Relaxed point defects in Sc2BeTe4 (Pnma)

Each is one defect in a periodic cell, named by the atoms that it adds and removes. Nearby atoms may have rearranged, and its site needn't be the most stable one. Unless it was free, the lattice is the bulk crystal's, which may come from another functional.

One Te vacancy (Be8Sc16Te31, charge +2), loosely relaxed in r2SCAN+rVV10:
55
Lattice="0 8.2534 -6.6916 0 8.2534 6.6916 14.2791 0 0" pbc="T T T"
Te 9.435 8.319 -5.009
Te 2.401 8.355 -5.017
Te 13.189 10.319 -4.964
Te 5.888 6.267 -4.949
Be 1.22 10.317 -4.082
Sc 3.497 6.176 -3.31
Sc 10.78 10.318 -3.337
Sc 7.217 8.055 -3.135
Sc 7.218 12.581 -3.136
Be 13.054 6.186 -2.624
Te 8.326 10.316 -1.765
Te 11.894 4.2 -1.707
Te 1.07 6.181 -1.728
Te 4.789 8.184 -1.654
Te 11.905 8.171 -1.709
Te 1.25 10.318 -1.657
Te 4.794 12.452 -1.65
Te 11.903 12.464 -1.707
Te 4.793 4.165 -1.622
Te 8.218 6.064 -1.534
Te 8.222 14.572 -1.54
Be 5.89 6.175 -0.691
Be 5.894 14.464 -0.692
Sc 3.402 2.066 -0.141
Sc 14.248 4.144 0.012
Sc 10.716 6.199 -0.007
Sc 0.008 8.257 -0.024
Sc 3.572 10.316 0.028
Sc 0.009 12.379 -0.026
Sc 10.717 14.44 -0.008
Sc 14.25 16.491 0.012
Be 9.016 2.065 0.511
Be 8.333 10.319 0.676
Te 13.046 6.204 1.645
Te 9.483 8.333 1.607
Te 6.042 10.318 1.597
Te 9.477 12.309 1.605
Te 13.049 14.431 1.645
Te 2.398 4.029 1.675
Te 9.433 4.063 1.681
Te 5.889 6.12 1.742
Te 2.358 8.324 1.693
Te 13.178 10.321 1.67
Te 2.361 12.31 1.692
Be 1.194 10.317 2.567
Sc 7.12 8.274 3.289
Sc 10.765 10.323 3.269
Sc 7.118 12.363 3.287
Sc 3.5 6.201 3.384
Be 13.053 6.199 4.069
Te 1.069 6.2 4.963
Te 11.896 8.186 4.984
Te 1.105 10.318 4.995
Te 8.357 10.321 4.951
Te 4.787 8.218 5.067

One Te vacancy (Be8Sc16Te31, charge +1, atomic moments summing to 0.7 μB), relaxed in r2SCAN+rVV10:
55
Lattice="0 8.2534 -6.6916 0 8.2534 6.6916 14.2791 0 0" pbc="T T T"
Sc 14.248 8.242 -6.681
Te 5.888 6.249 -4.972
Te 2.397 8.344 -5.003
Te 9.437 8.313 -5.004
Te 13.183 10.319 -4.958
Be 1.221 10.317 -4.089
Sc 3.532 6.163 -3.287
Sc 10.764 10.319 -3.331
Sc 7.201 8.029 -3.135
Sc 7.201 12.607 -3.138
Be 13.051 6.181 -2.616
Te 8.312 10.316 -1.773
Te 11.888 4.195 -1.706
Te 1.068 6.177 -1.732
Te 11.908 8.173 -1.707
Te 1.242 10.319 -1.657
Te 11.908 12.463 -1.707
Te 4.805 4.143 -1.61
Te 4.784 8.189 -1.649
Te 4.789 12.447 -1.648
Te 8.247 6.06 -1.545
Te 8.248 14.579 -1.548
Be 5.908 6.168 -0.722
Be 5.909 14.469 -0.721
Sc 3.364 2.066 -0.122
Sc 14.247 4.141 0.012
Sc 10.725 6.199 0
Sc 0.015 8.254 -0.022
Sc 3.569 10.317 0.028
Sc 0.014 12.382 -0.022
Sc 10.727 14.44 -0.002
Be 9.02 2.064 0.519
Be 8.306 10.32 0.678
Te 13.056 6.206 1.649
Te 9.473 8.331 1.59
Te 6.019 10.318 1.61
Te 9.47 12.309 1.588
Te 13.057 14.43 1.648
Te 2.396 4.04 1.689
Te 9.435 4.069 1.686
Te 5.888 6.138 1.72
Te 2.366 8.319 1.691
Te 13.18 10.319 1.668
Te 2.365 12.315 1.691
Be 1.197 10.316 2.552
Sc 10.738 10.321 3.242
Sc 7.117 8.274 3.297
Sc 7.118 12.366 3.296
Sc 3.533 6.216 3.405
Be 13.052 6.205 4.077
Te 1.069 6.201 4.962
Te 11.888 8.191 4.985
Te 1.091 10.319 4.984
Te 8.37 10.32 4.96
Te 4.797 8.238 5.079

One Be vacancy (Be7Sc16Te32, charge -2), relaxed in r2SCAN+rVV10:
55
Lattice="0 8.2534 -6.6916 0 8.2534 6.6916 14.2791 0 0" pbc="T T T"
Sc 0.035 8.283 -6.6
Te 9.472 8.309 -5.058
Te 5.916 6.189 -4.969
Te 2.399 8.268 -5.012
Te 13.142 10.321 -4.996
Sc 10.811 10.32 -3.463
Sc 3.488 6.241 -3.365
Sc 7.113 4.121 -3.337
Sc 7.13 8.258 -3.326
Sc 7.13 12.377 -3.325
Be 13.066 6.199 -2.641
Te 11.934 4.209 -1.695
Te 1.062 6.179 -1.714
Te 11.912 8.184 -1.716
Te 1.24 10.317 -1.698
Te 8.411 10.317 -1.73
Te 11.911 12.454 -1.715
Te 1.245 2.065 -1.609
Te 4.775 4.203 -1.644
Te 8.219 6.187 -1.619
Te 4.776 8.17 -1.622
Te 4.781 12.465 -1.618
Te 8.219 14.45 -1.617
Be 5.919 6.175 -0.709
Be 5.918 14.461 -0.708
Sc 10.688 6.198 -0.03
Sc 0.039 8.317 -0.034
Sc 3.515 10.317 0.003
Sc 0.039 12.319 -0.036
Sc 10.688 14.441 -0.029
Sc 3.566 2.066 0.105
Sc 0.034 4.101 0.089
Be 8.357 2.067 0.715
Be 8.353 10.318 0.701
Te 6.068 2.063 1.629
Te 9.468 4.078 1.635
Te 13.041 6.226 1.625
Te 6.055 10.317 1.604
Te 9.499 12.298 1.649
Te 13.042 14.41 1.625
Te 2.4 4.113 1.681
Te 5.915 6.192 1.722
Te 2.355 8.332 1.727
Te 9.5 8.337 1.651
Te 13.2 10.319 1.746
Te 2.354 12.304 1.725
Be 1.22 10.317 2.655
Sc 3.489 6.138 3.329
Sc 10.77 10.318 3.34
Sc 7.109 8.26 3.356
Be 13.065 6.186 4.05
Te 1.06 6.203 4.976
Te 4.769 8.179 5.049
Te 11.937 8.175 4.996
Te 8.387 10.316 4.98

One Be vacancy (Be7Sc16Te32, charge -1, atomic moments summing to 0.6 μB), relaxed in r2SCAN+rVV10:
55
Lattice="0 8.2534 -6.6916 0 8.2534 6.6916 14.2791 0 0" pbc="T T T"
Sc 14.267 8.285 -6.64
Te 9.482 8.311 -5.053
Te 5.91 6.189 -4.966
Te 2.398 8.245 -5.049
Te 13.2 10.321 -4.972
Sc 10.82 10.32 -3.457
Sc 7.121 4.123 -3.334
Sc 3.499 6.22 -3.335
Sc 7.143 8.261 -3.329
Sc 7.142 12.373 -3.328
Be 13.065 6.197 -2.635
Te 11.916 4.212 -1.705
Te 1.078 6.185 -1.707
Te 11.914 8.18 -1.71
Te 1.255 10.318 -1.7
Te 8.415 10.316 -1.727
Te 11.913 12.457 -1.71
Te 1.244 2.065 -1.611
Te 4.763 4.208 -1.625
Te 8.215 6.188 -1.615
Te 4.775 8.178 -1.634
Te 4.78 12.456 -1.631
Te 8.216 14.449 -1.614
Be 5.918 6.19 -0.71
Be 5.918 14.447 -0.711
Sc 10.686 6.198 -0.027
Sc 0.033 8.323 -0.025
Sc 3.529 10.317 0.01
Sc 0.033 12.312 -0.025
Sc 10.685 14.442 -0.027
Sc 3.593 2.063 0.076
Sc 14.267 4.099 0.05
Be 8.365 2.066 0.719
Be 8.346 10.317 0.705
Te 6.069 2.063 1.625
Te 2.398 4.135 1.645
Te 9.48 4.074 1.64
Te 13.051 6.219 1.625
Te 9.49 8.332 1.648
Te 6.04 10.317 1.623
Te 9.487 12.303 1.645
Te 13.05 14.419 1.623
Te 5.91 6.193 1.727
Te 2.355 8.327 1.725
Te 2.354 12.307 1.725
Te 13.196 10.32 1.752
Be 1.223 10.316 2.65
Sc 10.749 10.32 3.329
Sc 3.498 6.158 3.359
Sc 7.12 8.259 3.359
Be 13.064 6.188 4.059
Te 1.078 6.197 4.986
Te 11.919 8.174 4.988
Te 8.38 10.317 4.983
Te 4.756 8.174 5.065

One Sc vacancy (Be8Sc15Te32, charge -3), relaxed in r2SCAN+rVV10:
55
Lattice="0 8.2534 -6.6916 0 8.2534 6.6916 14.2791 0 0" pbc="T T T"
Sc 0.018 8.246 -6.68
Te 2.343 8.339 -4.965
Te 9.469 8.324 -5.031
Te 13.168 10.319 -4.991
Be 1.166 10.32 -3.991
Sc 3.549 6.127 -3.351
Sc 10.725 10.318 -3.361
Sc 7.03 8.215 -3.27
Sc 7.031 12.419 -3.272
Be 13.076 6.204 -2.645
Te 11.932 4.203 -1.714
Te 8.235 6.145 -1.662
Te 1.074 6.193 -1.722
Te 11.927 8.176 -1.697
Te 8.362 10.316 -1.709
Te 11.924 12.46 -1.696
Te 1.243 2.064 -1.625
Te 4.816 4.157 -1.641
Te 4.725 8.147 -1.634
Te 1.305 10.321 -1.609
Te 4.724 12.486 -1.634
Be 5.917 6.208 -0.787
Be 5.916 14.427 -0.788
Sc 3.606 2.063 0.047
Sc 0.019 4.136 0.012
Sc 10.668 6.181 -0.04
Sc 0.11 8.303 0.008
Sc 0.108 12.335 0.012
Sc 10.668 14.457 -0.039
Be 8.357 2.065 0.714
Be 8.316 10.317 0.74
Te 6.022 10.318 1.544
Te 6.067 2.062 1.625
Te 13.027 6.199 1.618
Te 9.533 8.333 1.62
Te 9.527 12.303 1.619
Te 13.027 14.435 1.619
Te 2.349 4.046 1.722
Te 9.469 4.058 1.659
Te 5.919 6.201 1.672
Te 2.375 8.321 1.724
Te 13.216 10.318 1.738
Te 2.374 12.313 1.724
Te 5.919 14.436 1.67
Be 1.29 10.317 2.607
Sc 3.551 6.253 3.342
Sc 7.123 8.334 3.256
Sc 10.778 10.32 3.3
Sc 7.121 12.301 3.256
Be 13.078 6.178 4.046
Te 1.075 6.185 4.971
Te 8.235 6.239 5.032
Te 4.815 8.226 5.049
Te 11.935 8.179 4.974
Te 8.412 10.318 4.969

One Sc vacancy (Be8Sc15Te32, charge -2, atomic moments summing to 0.6 μB), loosely relaxed in r2SCAN+rVV10:
55
Lattice="0 8.2534 -6.6916 0 8.2534 6.6916 14.2791 0 0" pbc="T T T"
Sc 0.017 8.253 -6.683
Te 5.915 6.187 -5.016
Te 2.356 8.336 -4.971
Te 9.474 8.325 -5.029
Te 13.2 10.32 -4.961
Be 1.216 10.319 -4.006
Sc 10.715 10.319 -3.367
Sc 3.561 6.156 -3.327
Sc 7.045 8.221 -3.275
Sc 7.044 12.415 -3.273
Be 13.069 6.196 -2.64
Te 4.806 4.153 -1.655
Te 11.93 4.197 -1.709
Te 8.228 6.144 -1.654
Te 1.083 6.177 -1.728
Te 11.922 8.169 -1.701
Te 8.363 10.316 -1.704
Te 11.92 12.467 -1.702
Te 1.257 2.064 -1.642
Te 4.724 8.159 -1.612
Te 1.264 10.318 -1.594
Te 4.722 12.478 -1.61
Be 5.913 6.198 -0.787
Be 5.912 14.439 -0.789
Sc 3.624 2.063 0.041
Sc 0.017 4.128 0.009
Sc 10.662 6.179 -0.041
Sc 0.07 8.28 0.002
Sc 0.068 12.353 0.004
Sc 10.662 14.459 -0.041
Be 8.36 2.066 0.716
Be 8.323 10.318 0.747
Te 6.019 10.316 1.544
Te 6.064 2.064 1.634
Te 13.028 6.188 1.618
Te 9.533 8.33 1.624
Te 9.529 12.306 1.623
Te 13.027 14.447 1.617
Te 2.359 4.048 1.718
Te 9.47 4.058 1.664
Te 5.915 6.196 1.676
Te 2.371 8.301 1.697
Te 13.224 10.317 1.733
Te 2.376 12.326 1.694
Be 1.293 10.315 2.58
Sc 7.126 8.334 3.257
Sc 10.769 10.32 3.299
Sc 7.125 12.3 3.255
Sc 3.561 6.226 3.364
Be 13.071 6.188 4.052
Te 1.084 6.198 4.968
Te 8.228 6.242 5.038
Te 4.807 8.231 5.036
Te 11.934 8.188 4.983
Te 8.409 10.319 4.972

One interstitial Te atom (Be8Sc16Te33, charge -2), relaxed in r2SCAN+rVV10:
57
Lattice="0 8.2534 -6.6916 0 8.2534 6.6916 14.2791 0 0" pbc="T T T"
Te 9.509 8.326 -5.107
Te 2.328 8.154 -4.968
Te 13.215 10.35 -4.967
Te 5.756 6.193 -4.85
Be 1.11 9.98 -3.911
Sc 7.178 8.229 -3.375
Sc 10.775 10.277 -3.403
Sc 7.098 12.361 -3.329
Sc 3.302 6.188 -2.85
Be 12.496 6.188 -2.833
Te 0.491 6.184 -2.191
Te 8.275 6.188 -1.656
Te 8.394 10.317 -1.734
Te 11.91 12.426 -1.741
Te 4.718 12.533 -1.662
Te 4.91 4.1 -1.612
Te 11.865 4.144 -1.63
Te 11.866 8.232 -1.633
Te 4.913 8.278 -1.614
Te 8.107 14.446 -1.583
Te 1.234 2.154 -1.515
Te 1.231 10.229 -1.516
Be 5.999 6.188 -0.736
Be 5.834 14.445 -0.592
Sc 10.591 14.446 -0.181
Sc 14.259 0.017 0.006
Sc 10.692 6.189 -0.018
Sc 14.26 12.361 0.009
Sc 3.632 1.942 0.057
Sc 0.319 4.346 0.093
Te 2.541 6.194 0.115
Sc 0.315 8.038 0.09
Sc 3.635 10.434 0.053
Be 8.374 2.073 0.689
Be 8.373 10.308 0.69
Te 12.868 14.442 1.479
Te 6.09 2.032 1.61
Te 6.089 10.344 1.609
Te 9.505 12.309 1.585
Te 9.478 4.058 1.661
Te 5.987 6.188 1.694
Te 13.01 6.19 1.674
Te 9.481 8.321 1.662
Te 13.211 10.288 1.721
Te 2.328 12.476 1.725
Te 2.422 3.595 2.067
Te 2.413 8.789 2.066
Be 1.103 10.658 2.784
Sc 3.382 6.194 3.004
Sc 10.77 10.359 3.288
Sc 7.171 12.404 3.314
Sc 7.098 8.272 3.36
Be 13.062 6.191 4.084
Te 1.068 6.189 4.948
Te 4.722 8.105 5.028
Te 11.913 8.21 4.952
Te 8.39 10.315 4.955

One interstitial Te atom (Be8Sc16Te33, charge -1, atomic moments summing to 0.7 μB), relaxed in r2SCAN+rVV10:
57
Lattice="0 8.2534 -6.6916 0 8.2534 6.6916 14.2791 0 0" pbc="T T T"
Te 9.511 8.322 -5.095
Te 2.32 8.166 -4.99
Te 13.194 10.346 -4.992
Te 5.759 6.192 -4.848
Be 1.078 9.982 -3.946
Sc 7.179 8.233 -3.376
Sc 10.759 10.285 -3.394
Sc 7.124 12.354 -3.334
Sc 3.349 6.205 -2.918
Be 12.571 6.173 -2.831
Te 0.573 6.171 -2.166
Te 8.268 6.189 -1.651
Te 11.892 8.215 -1.653
Te 8.393 10.308 -1.726
Te 11.899 12.428 -1.741
Te 4.745 12.525 -1.656
Te 4.871 4.134 -1.591
Te 11.888 4.146 -1.633
Te 4.899 8.272 -1.608
Te 8.114 14.443 -1.579
Te 1.241 2.152 -1.549
Te 1.243 10.222 -1.542
Be 6.001 6.197 -0.718
Be 5.85 14.446 -0.586
Sc 10.59 14.445 -0.166
Sc 3.644 1.93 0.034
Sc 10.681 6.189 -0.026
Sc 3.656 10.451 0.023
Sc 14.256 12.36 -0.02
Sc 0.235 4.308 0.106
Sc 0.215 8.08 0.09
Te 2.532 6.256 0.292
Be 8.374 2.067 0.701
Be 8.377 10.317 0.7
Te 12.883 14.437 1.478
Te 6.086 2.033 1.612
Te 6.087 10.346 1.611
Te 9.501 12.318 1.605
Te 9.489 4.054 1.657
Te 5.996 6.187 1.709
Te 12.994 6.191 1.676
Te 9.489 8.325 1.656
Te 13.175 10.289 1.688
Te 2.322 12.445 1.713
Te 2.432 3.61 2.028
Te 2.445 8.762 2.037
Be 1.046 10.647 2.741
Sc 3.426 6.18 3.101
Sc 10.746 10.351 3.303
Sc 7.162 12.402 3.323
Sc 7.119 8.275 3.357
Be 13.051 6.19 4.087
Te 1.064 6.186 4.941
Te 4.743 8.108 5.036
Te 11.902 8.207 4.951
Te 8.375 10.321 4.966
Sc 14.251 8.265 6.672

One interstitial Be atom (Be9Sc16Te32, charge +2), relaxed in r2SCAN+rVV10:
57
Lattice="0 8.2534 -6.6916 0 8.2534 6.6916 14.2791 0 0" pbc="T T T"
Be 11.885 8.413 -5.805
Te 12.977 6.279 -5.091
Te 9.513 8.317 -5.136
Te 5.905 6.197 -4.968
Te 2.422 8.314 -4.965
Te 13.182 10.336 -4.977
Be 1.265 10.252 -4.041
Sc 7.12 12.34 -3.368
Sc 7.115 4.131 -3.338
Sc 3.548 6.149 -3.296
Sc 7.074 8.223 -3.254
Sc 10.705 10.315 -3.341
Be 13.033 6.234 -2.625
Te 1.061 6.241 -1.757
Te 11.909 4.23 -1.718
Te 11.906 8.206 -1.682
Te 8.366 10.3 -1.703
Te 11.936 12.419 -1.729
Te 8.175 14.436 -1.652
Te 1.277 2.11 -1.645
Te 4.783 4.19 -1.623
Te 8.231 6.18 -1.623
Te 4.752 8.168 -1.616
Te 1.231 10.311 -1.628
Te 4.775 12.439 -1.649
Be 5.932 6.185 -0.714
Be 5.886 14.436 -0.711
Sc 0.008 4.199 -0.067
Sc 10.55 14.28 -0.13
Sc 3.656 2.067 0.023
Sc 10.658 6.201 -0.009
Sc 14.276 8.269 0.041
Sc 3.608 10.326 0.043
Sc 0.013 12.364 -0.023
Be 8.372 2.112 0.662
Be 8.346 10.286 0.723
Te 6.103 1.999 1.609
Te 9.511 4.046 1.648
Te 6.055 10.323 1.617
Te 9.473 12.302 1.636
Te 2.318 4.019 1.708
Te 5.911 6.174 1.701
Te 13.024 6.199 1.664
Te 2.364 8.329 1.716
Te 9.52 8.326 1.674
Te 13.2 10.357 1.749
Te 2.343 12.33 1.698
Be 1.232 10.321 2.621
Sc 3.565 6.173 3.345
Sc 7.12 8.265 3.319
Sc 10.734 10.359 3.305
Be 13.1 6.152 4.093
Te 1.113 6.15 4.943
Te 4.773 8.169 5.038
Te 8.385 10.32 4.952
Te 11.944 8.209 5.073
Sc 0.243 8.243 6.616

One interstitial Be atom (Be9Sc16Te32, charge +1, atomic moments summing to 0.7 μB), relaxed in r2SCAN+rVV10:
57
Lattice="0 8.2534 -6.6916 0 8.2534 6.6916 14.2791 0 0" pbc="T T T"
Be 11.871 8.411 -5.781
Te 12.995 6.271 -5.07
Te 9.507 8.298 -5.142
Te 5.915 6.192 -4.971
Te 2.417 8.304 -4.974
Te 13.175 10.33 -4.987
Be 1.255 10.242 -4.049
Sc 10.681 10.301 -3.365
Sc 7.128 12.337 -3.367
Sc 7.126 4.125 -3.34
Sc 3.56 6.148 -3.302
Sc 7.084 8.233 -3.261
Be 13.044 6.245 -2.6
Te 11.946 12.404 -1.759
Te 11.915 4.224 -1.716
Te 1.079 6.247 -1.74
Te 11.911 8.221 -1.669
Te 8.358 10.296 -1.695
Te 8.18 14.43 -1.652
Te 1.268 2.115 -1.647
Te 4.791 4.185 -1.622
Te 8.23 6.18 -1.62
Te 4.745 8.172 -1.617
Te 1.24 10.313 -1.63
Te 4.776 12.439 -1.649
Be 5.929 6.191 -0.721
Be 5.893 14.435 -0.716
Sc 0.005 4.208 -0.062
Sc 10.601 14.281 -0.136
Sc 3.632 2.065 0.027
Sc 10.679 6.203 -0.02
Sc 0 8.277 0.037
Sc 14.266 12.389 -0.038
Sc 3.587 10.339 0.06
Be 8.371 2.103 0.673
Be 8.35 10.283 0.732
Te 6.095 2.004 1.602
Te 9.503 4.052 1.634
Te 6.056 10.317 1.621
Te 9.481 12.297 1.637
Te 2.317 4.018 1.712
Te 5.907 6.169 1.699
Te 13.028 6.206 1.661
Te 2.362 8.33 1.72
Te 9.524 8.318 1.676
Te 13.195 10.353 1.742
Te 2.326 12.343 1.701
Be 1.223 10.327 2.613
Sc 3.558 6.171 3.348
Sc 7.128 8.254 3.319
Sc 10.739 10.351 3.309
Be 13.099 6.16 4.106
Te 1.118 6.167 4.945
Te 4.774 8.17 5.036
Te 8.382 10.311 4.957
Te 11.941 8.216 5.06
Sc 0.21 8.247 6.624

One interstitial Sc atom (Be8Sc17Te32, charge +3), relaxed in r2SCAN+rVV10:
57
Lattice="0 8.2534 -6.6916 0 8.2534 6.6916 14.2791 0 0" pbc="T T T"
Te 9.523 8.336 -5.074
Te 5.927 6.19 -5.001
Te 2.34 8.371 -4.995
Te 13.179 10.327 -4.959
Be 1.124 10.247 -4.002
Sc 3.506 6.192 -3.538
Sc 7.213 8.245 -3.405
Sc 10.718 10.337 -3.367
Sc 7.162 12.333 -3.33
Be 12.914 6.191 -2.659
Te 1.082 6.188 -1.783
Te 11.901 4.197 -1.704
Te 8.278 6.19 -1.659
Te 4.751 8.133 -1.651
Te 11.902 8.185 -1.706
Te 8.356 10.283 -1.703
Te 11.905 12.454 -1.717
Te 8.22 14.44 -1.658
Te 1.26 2.067 -1.611
Te 4.751 4.25 -1.65
Te 1.258 10.314 -1.608
Te 4.81 12.413 -1.613
Be 6.1 6.19 -0.714
Be 5.957 14.436 -0.725
Sc 10.662 14.446 -0.05
Sc 3.64 2.049 0.029
Sc 14.208 4.098 -0.005
Sc 3.328 6.189 0.025
Sc 10.686 6.192 0.006
Sc 14.208 8.279 -0.005
Sc 3.636 10.328 0.033
Sc 14.226 12.373 -0.012
Be 8.356 2.07 0.724
Be 8.351 10.311 0.725
Te 6.047 2.052 1.628
Te 9.481 4.066 1.64
Te 13.055 6.188 1.631
Te 9.482 8.314 1.641
Te 6.043 10.325 1.635
Te 9.522 12.297 1.614
Te 13.032 14.443 1.629
Te 5.858 6.189 1.722
Te 13.18 10.309 1.732
Te 2.344 12.267 1.692
Te 2.35 4.081 1.766
Te 2.347 8.294 1.765
Be 1.127 10.388 2.685
Sc 10.72 10.3 3.323
Sc 7.214 12.387 3.287
Sc 7.161 8.297 3.365
Sc 3.537 6.185 3.589
Be 13.049 6.19 4.059
Te 1.061 6.189 5.002
Te 11.909 8.18 4.972
Te 8.36 10.345 4.989
Te 4.804 8.207 5.085
Sc 14.227 8.261 6.678

One interstitial Sc atom (Be8Sc17Te32, charge +2, atomic moments summing to 0.7 μB), loosely relaxed in r2SCAN+rVV10:
57
Lattice="0 8.2534 -6.6916 0 8.2534 6.6916 14.2791 0 0" pbc="T T T"
Te 9.517 8.342 -5.074
Te 5.909 6.19 -4.991
Te 2.354 8.342 -4.992
Te 13.171 10.317 -4.969
Be 1.122 10.217 -4.023
Sc 3.514 6.19 -3.41
Sc 7.195 8.244 -3.403
Sc 10.721 10.338 -3.37
Sc 7.145 12.338 -3.322
Be 12.902 6.191 -2.649
Te 1.053 6.187 -1.787
Te 11.897 4.187 -1.696
Te 8.284 6.189 -1.675
Te 11.9 8.194 -1.694
Te 8.363 10.286 -1.708
Te 11.911 12.455 -1.714
Te 1.251 2.068 -1.62
Te 4.794 4.215 -1.631
Te 4.791 8.164 -1.632
Te 1.249 10.313 -1.62
Te 4.79 12.438 -1.621
Te 8.215 14.444 -1.648
Be 6.103 6.188 -0.717
Be 5.943 14.441 -0.717
Sc 10.66 14.446 -0.051
Sc 3.621 2.042 0.028
Sc 14.231 4.107 -0.002
Sc 3.332 6.189 0.031
Sc 10.687 6.19 -0.001
Sc 14.233 8.271 -0.002
Sc 3.619 10.334 0.029
Sc 14.249 12.378 -0.007
Be 8.349 2.074 0.719
Be 8.347 10.307 0.721
Te 6.046 2.054 1.633
Te 9.477 4.068 1.644
Te 13.051 6.188 1.633
Te 9.479 8.312 1.645
Te 6.044 10.323 1.635
Te 9.516 12.293 1.616
Te 13.026 14.441 1.631
Te 5.904 6.19 1.712
Te 13.172 10.316 1.721
Te 2.353 12.289 1.699
Te 2.34 4.047 1.769
Te 2.337 8.33 1.768
Be 1.122 10.413 2.667
Sc 10.722 10.298 3.321
Sc 7.196 12.389 3.288
Sc 7.145 8.293 3.37
Sc 3.536 6.188 3.468
Be 13.064 6.189 4.064
Te 1.073 6.189 4.993
Te 11.916 8.179 4.973
Te 8.363 10.345 4.982
Te 4.79 8.192 5.07
Sc 14.249 8.254 6.684

Te in place of one Be atom (Be7Sc16Te33, charge +2), loosely relaxed in r2SCAN+rVV10:
56
Lattice="0 8.2534 -6.6916 0 8.2534 6.6916 14.2791 0 0" pbc="T T T"
Te 2.513 8.087 -5.307
Te 13.015 6.304 -5.052
Te 5.894 6.187 -4.969
Te 9.493 8.33 -5.041
Te 1.164 10.305 -4.055
Sc 7.128 8.259 -3.352
Sc 7.213 4.155 -3.341
Sc 3.562 6.165 -3.251
Sc 10.665 10.317 -3.3
Be 13.032 6.272 -2.628
Te 11.877 4.264 -1.782
Te 1.063 6.297 -1.765
Te 4.845 4.208 -1.652
Te 11.935 8.246 -1.654
Te 8.328 10.316 -1.693
Te 11.933 12.392 -1.653
Te 1.272 2.065 -1.63
Te 8.214 6.224 -1.607
Te 4.756 8.209 -1.635
Te 4.757 12.42 -1.637
Te 8.215 14.41 -1.601
Te 1.254 10.32 -1.212
Be 5.927 6.231 -0.704
Be 5.925 14.399 -0.703
Sc 14.236 4.182 -0.174
Sc 3.721 2.065 -0.095
Sc 10.644 6.2 -0.034
Sc 10.648 14.44 -0.032
Sc 14.22 8.184 0.162
Sc 3.743 10.317 0.167
Sc 14.223 12.453 0.16
Be 8.355 2.066 0.725
Be 8.386 10.319 0.724
Te 12.863 2.066 1.371
Te 2.505 4.287 1.396
Te 6.049 2.063 1.622
Te 13.01 6.079 1.64
Te 9.526 8.327 1.63
Te 9.524 12.309 1.627
Te 9.494 4.053 1.651
Te 5.9 6.193 1.722
Te 6.119 10.315 1.69
Te 2.37 8.316 1.764
Te 13.192 10.321 1.798
Te 2.378 12.312 1.771
Be 1.219 10.315 2.649
Sc 7.131 4.121 3.34
Sc 10.721 10.32 3.32
Sc 3.568 6.215 3.438
Sc 7.213 8.223 3.354
Be 13.034 6.11 4.064
Te 1.067 6.087 4.926
Te 11.883 8.121 4.907
Te 4.84 8.172 5.039
Te 8.393 10.316 4.994
Sc 14.238 8.201 6.517

Te in place of one Be atom (Be7Sc16Te33, charge +1, atomic moments summing to 0.6 μB), loosely relaxed in r2SCAN+rVV10:
56
Lattice="0 8.2534 -6.6916 0 8.2534 6.6916 14.2791 0 0" pbc="T T T"
Te 2.565 7.952 -5.296
Te 13.026 6.272 -5.074
Te 9.471 8.322 -5.032
Te 5.916 6.169 -4.946
Te 1.141 10.305 -4.408
Sc 7.206 4.128 -3.331
Sc 7.117 8.255 -3.326
Sc 10.651 10.316 -3.287
Sc 7.121 12.379 -3.326
Sc 3.577 6.132 -3.206
Be 13.04 6.27 -2.653
Te 11.907 4.265 -1.78
Te 1.054 6.265 -1.763
Te 1.26 2.065 -1.652
Te 11.938 8.238 -1.669
Te 8.314 10.316 -1.676
Te 11.938 12.399 -1.67
Te 4.868 4.156 -1.62
Te 8.214 6.211 -1.601
Te 4.759 8.19 -1.611
Te 4.762 12.44 -1.612
Te 8.214 14.425 -1.598
Te 1.263 10.32 -1.302
Be 5.926 6.204 -0.689
Be 5.924 14.425 -0.688
Sc 14.268 4.143 -0.105
Sc 3.611 2.067 0.008
Sc 10.662 6.201 -0.043
Sc 10.666 14.439 -0.043
Sc 14.272 8.234 0.12
Sc 3.661 10.318 0.143
Sc 14.275 12.406 0.116
Be 8.329 2.066 0.745
Be 8.371 10.318 0.743
Te 12.729 2.066 1.338
Te 2.557 4.425 1.405
Te 13.021 6.109 1.619
Te 9.524 8.327 1.639
Te 9.524 12.308 1.636
Te 6.028 2.063 1.653
Te 9.472 4.059 1.659
Te 5.918 6.212 1.744
Te 6.094 10.315 1.679
Te 2.379 8.314 1.777
Te 13.185 10.322 1.783
Te 2.384 12.316 1.781
Be 1.214 10.316 2.618
Sc 10.735 10.319 3.331
Sc 7.204 8.251 3.365
Sc 3.583 6.245 3.48
Be 13.042 6.114 4.04
Te 1.058 6.12 4.927
Te 11.913 8.12 4.91
Te 8.408 10.317 5.012
Te 4.861 8.22 5.07
Sc 14.272 8.238 6.586

Te in place of one Sc atom (Be8Sc15Te33, charge +1), loosely relaxed in r2SCAN+rVV10:
56
Lattice="0 8.2534 -6.6916 0 8.2534 6.6916 14.2791 0 0" pbc="T T T"
Te 9.507 8.303 -5.09
Te 5.896 6.185 -4.993
Te 2.397 8.404 -4.95
Te 13.238 10.381 -4.932
Be 1.249 10.389 -4.026
Sc 7.15 8.241 -3.367
Sc 10.72 10.281 -3.4
Sc 3.546 6.181 -3.332
Be 13.075 6.223 -2.639
Te 1.091 6.217 -1.76
Te 1.315 2.127 -1.654
Te 11.934 4.205 -1.741
Te 4.776 8.203 -1.678
Te 11.915 8.185 -1.716
Te 8.372 10.304 -1.729
Te 11.916 12.401 -1.735
Te 4.777 12.461 -1.654
Te 4.788 4.221 -1.646
Te 8.21 6.193 -1.633
Te 1.268 10.319 -1.622
Te 8.199 14.445 -1.633
Be 5.918 6.219 -0.724
Be 5.901 14.45 -0.724
Sc 10.652 6.186 -0.062
Sc 10.609 14.387 -0.062
Sc 3.679 2.119 0.044
Sc 0.008 4.179 -0.037
Sc 0 8.253 -0.019
Sc 3.631 10.32 0.031
Sc 14.274 12.325 0.008
Be 8.382 2.058 0.698
Be 8.364 10.289 0.699
Te 6.085 2.066 1.612
Te 9.511 4.046 1.627
Te 13.013 6.19 1.591
Te 6.07 10.315 1.61
Te 9.496 12.285 1.62
Te 12.976 14.377 1.622
Te 2.362 4.108 1.705
Te 5.905 6.204 1.703
Te 2.363 8.317 1.686
Te 9.511 8.307 1.653
Te 13.194 10.286 1.73
Te 2.351 12.306 1.709
Be 1.211 10.286 2.604
Sc 7.143 4.13 3.33
Sc 7.134 8.266 3.336
Sc 10.741 10.33 3.306
Sc 7.142 12.381 3.33
Sc 3.562 6.221 3.373
Be 13.027 6.12 3.995
Te 1.042 6.123 4.898
Te 11.881 8.106 4.922
Te 8.39 10.323 4.965
Te 4.775 8.204 5.063
Te 0.001 8.25 6.672
